Relaxed crystal structures

Al2O3 (Cc), relaxed in r2SCAN+rVV10:
{"group": "Cc", "cell": {"a": 5.419, "b": 9.522, "c": 5.162, "beta": 110.2}, "sites": [["Al", "4a", 0, 0.0901, 0], ["Al", "4a", 0.0211, 0.242, 0.5023], ["O", "4a", 0.1816, 0.3572, 0.3674], ["O", "4a", 0.1785, 0.2129, 0.8677], ["O", "4a", 0.058, 0.0729, 0.3621]]}

Ga2O3 (Cc), relaxed in r2SCAN+rVV10:
{"group": "Cc", "cell": {"a": 5.579, "b": 9.651, "c": 5.365, "beta": 110.31}, "sites": [["Ga", "4a", 0, 0.0867, 0], ["Ga", "4a", 0.0269, 0.2514, 0.5066], ["O", "4a", 0.1668, 0.3762, 0.3569], ["O", "4a", 0.1734, 0.2193, 0.8718], ["O", "4a", 0.0776, 0.0784, 0.3666]]}
